Relaxed point defects in Rb3Li3Zn3TeS5 (Imm2)

Each is one defect in a periodic cell, named by the atoms that it adds and removes. Nearby atoms may have rearranged, and its site needn't be the most stable one. Unless it was free, the lattice is the bulk crystal's, which may come from another functional.

P in place of one S atom (Li12PRb12S19Te4Zn12, charge +1), relaxed in r2SCAN+rVV10:
60
Lattice="-6.094 6.0278 6.8877 -6.094 6.0278 -6.8877 -12.1881 -4.0185 0" pbc="T T T"
S -16.122 3.999 -4.794
S -8.174 3.951 -4.788
S -12.164 4.067 -4.723
Li -6.093 3.974 -3.663
Li -18.118 3.844 -3.642
Li -10.088 8.099 -3.62
Zn -16.119 2 -3.455
Zn -16.075 6.005 -3.462
Li -14.246 0.055 -3.43
Zn -8.248 1.951 -3.446
Zn -12.193 2.059 -3.42
Li -14.145 4.037 -3.395
Li -10.178 4.05 -3.414
Zn -8.163 5.94 -3.447
Zn -12.158 6.08 -3.45
S -10.154 6.172 -2.162
S -14.173 2.03 -2.08
S -10.209 2.041 -2.11
S -2.091 2.061 -2.11
S -14.119 6.074 -2.122
Te -6.117 1.959 -1.906
Te -6.053 5.942 -1.869
Te -18.122 5.895 -1.802
Rb -12.118 4.101 -0.095
Rb -12.192 0.034 -0.032
Rb -16.12 -0.122 0.092
Rb -3.922 -0.053 0.118
Rb -8.257 0.012 0.135
Rb -8.302 4.002 0.095
Rb -20.394 8.019 0.113
Rb -12.28 7.981 0.051
Rb -8.267 8.026 0.11
Rb -16.062 3.886 0.189
Rb -16.115 7.993 0.179
S -1.912 1.82 1.999
S -22.317 6.032 2.043
S -10.181 2 2.128
S -6.068 2.07 2.091
S -10.163 6.01 2.09
S -18.331 6.109 2.136
S -6.285 6.19 2.061
S -14.311 5.885 2.161
P -14.698 1.668 2.547
Zn -6.183 4.136 3.185
Zn -13.793 -0.342 3.275
Li -12.228 5.951 3.262
Li -12.216 1.94 3.419
Li -8.075 2.032 3.443
Zn -10.061 4.018 3.435
Zn -10.115 8.042 3.389
Li -16.724 2.401 3.458
Zn -18.452 4.194 3.468
Li -16.332 6.049 3.465
Li -8.176 6.086 3.487
Zn -14.417 3.905 3.599
S -15.889 0.438 4.125
S -7.997 4.05 4.719
S -16.445 4.139 4.869
Te -12.168 3.987 5.054
Rb -18.252 1.991 6.827
